Relaxed surfaces of Sc5Ru4Sr (P4/nmm)

Miller indices refer to the conventional cell with roughly a = 4.5 Å, c = 22.2 Å. A slab's termination, or an adsorbate's site, needn't be the most stable one. Unless it was free, the lattice is the bulk crystal's, which may come from another functional.

A (001) slab (8 Ru, 10 Sc and 2 Sr atoms), relaxed in r2SCAN:
20
Lattice="4.5271 0 0 0 4.5271 0 0 0 34.3748" pbc="T T F"
Sr 1.132 1.132 7.805
Sc 3.395 1.132 10.918
Sc 1.132 3.395 10.918
Ru 1.132 1.132 12.315
Ru 3.395 3.395 12.337
Sc 3.395 1.132 14.022
Sc 1.132 3.395 14.022
Ru 1.132 1.132 15.583
Ru 3.395 3.395 15.587
Sc 3.395 1.132 17.187
Sc 1.132 3.395 17.187
Ru 1.132 1.132 18.787
Ru 3.395 3.395 18.792
Sc 3.395 1.132 20.352
Sc 1.132 3.395 20.352
Ru 1.132 1.132 22.037
Ru 3.395 3.395 22.06
Sc 3.395 1.132 23.457
Sc 1.132 3.395 23.457
Sr 3.395 3.395 26.57

A (001) slab with Sr2 beyond the crystal's formula (8 Ru, 10 Sc and 4 Sr atoms), relaxed in r2SCAN:
22
Lattice="4.5271 0 0 0 4.5271 0 0 0 40.4198" pbc="T T F"
Sr 3.395 3.395 7.858
Sr 1.132 1.132 10.723
Sc 3.395 1.132 13.937
Sc 1.132 3.395 13.937
Ru 1.132 1.132 15.335
Ru 3.395 3.395 15.359
Sc 3.395 1.132 17.044
Sc 1.132 3.395 17.044
Ru 1.132 1.132 18.606
Ru 3.395 3.395 18.61
Sc 3.395 1.132 20.21
Sc 1.132 3.395 20.21
Ru 1.132 1.132 21.81
Ru 3.395 3.395 21.814
Sc 3.395 1.132 23.376
Sc 1.132 3.395 23.376
Ru 1.132 1.132 25.06
Ru 3.395 3.395 25.085
Sc 3.395 1.132 26.483
Sc 1.132 3.395 26.483
Sr 3.395 3.395 29.697
Sr 1.132 1.132 32.562

A (001) slab with Sr2 beyond the crystal's formula (16 Ru, 20 Sc and 6 Sr atoms), relaxed in r2SCAN:
42
Lattice="4.5271 0 0 0 9.0541 0 0 0 40.4198" pbc="T T F"
Sr 3.395 1.137 7.881
Sr 1.132 3.368 10.755
Sr 1.132 7.953 10.754
Sc 1.132 1.132 13.947
Sc 3.395 3.393 13.937
Sc 1.132 5.66 13.935
Sc 3.395 7.925 13.938
Ru 1.132 3.395 15.338
Ru 1.132 7.923 15.34
Ru 3.395 1.132 15.365
Ru 3.395 5.659 15.357
Sc 1.132 1.132 17.048
Sc 3.395 3.396 17.044
Sc 1.132 5.659 17.041
Sc 3.395 7.922 17.046
Ru 3.395 1.132 18.612
Ru 1.132 3.396 18.604
Ru 3.395 5.659 18.608
Ru 1.132 7.922 18.607
Sc 1.132 1.132 20.211
Sc 3.395 3.395 20.209
Sc 1.132 5.659 20.208
Sc 3.395 7.922 20.212
Ru 3.395 1.132 21.816
Ru 1.132 3.395 21.808
Ru 3.395 5.659 21.813
Ru 1.132 7.922 21.812
Sc 1.132 1.131 23.376
Sc 3.395 3.395 23.372
Sc 1.132 5.659 23.374
Sc 3.395 7.922 23.379
Ru 3.395 1.132 25.082
Ru 1.132 3.395 25.055
Ru 3.395 5.658 25.08
Ru 1.132 7.922 25.063
Sc 1.132 1.134 26.483
Sc 3.395 3.395 26.473
Sc 1.132 5.656 26.481
Sc 3.395 7.921 26.485
Sr 3.395 1.159 29.665
Sr 3.395 5.629 29.666
Sr 1.132 3.39 32.539
